Relaxed crystal structures

Dy2O3 (P-3m1), relaxed in r2SCAN+rVV10:
{"group": "P-3m1", "cell": {"a": 3.649, "c": 5.769}, "sites": [["Dy", "2d", "1/3", "2/3", 0.2484], ["O", "1a", 0, 0, 0], ["O", "2d", "1/3", "2/3", 0.6462]]}

DyHCl2 (P63/mmc), relaxed in r2SCAN+rVV10:
{"group": "P6_3/mmc", "cell": {"a": 3.713, "c": 12.933}, "sites": [["Dy", "2b", 0, 0, 0.25], ["H", "2c", "1/3", "2/3", 0.25], ["Cl", "4f", "1/3", "2/3", 0.6148]]}

DyHCl2 (P21/m), relaxed in r2SCAN+rVV10:
{"group": "P2_1/m", "cell": {"a": 7.244, "b": 3.631, "c": 6.158, "beta": 94.43}, "sites": [["Dy", "2e", 0.2167, 0.25, -0.0136], ["H", "2e", 0.074, 0.75, 0.0891], ["Cl", "2e", 0.4394, 0.75, 0.2152], ["Cl", "2e", 0.1624, 0.75, 0.6701]]}

DyCuOSe (P4/nmm), relaxed in r2SCAN+rVV10:
{"group": "P4/nmm", "origin": 2, "cell": {"a": 3.847, "c": 8.65}, "sites": [["Dy", "2c", 0.25, 0.25, 0.3703], ["Cu", "2a", 0.75, 0.25, 0], ["O", "2b", 0.75, 0.25, 0.5], ["Se", "2c", 0.25, 0.25, 0.8168]]}

KDySe4 (P4/nbm), relaxed in r2SCAN+rVV10:
{"group": "P4/nbm", "origin": 2, "cell": {"a": 6.224, "c": 8.147}, "sites": [["K", "2a", 0.25, 0.25, 0], ["Dy", "2b", 0.25, 0.25, 0.5], ["Se", "8m", 0.1136, 0.8864, 0.2902]]}
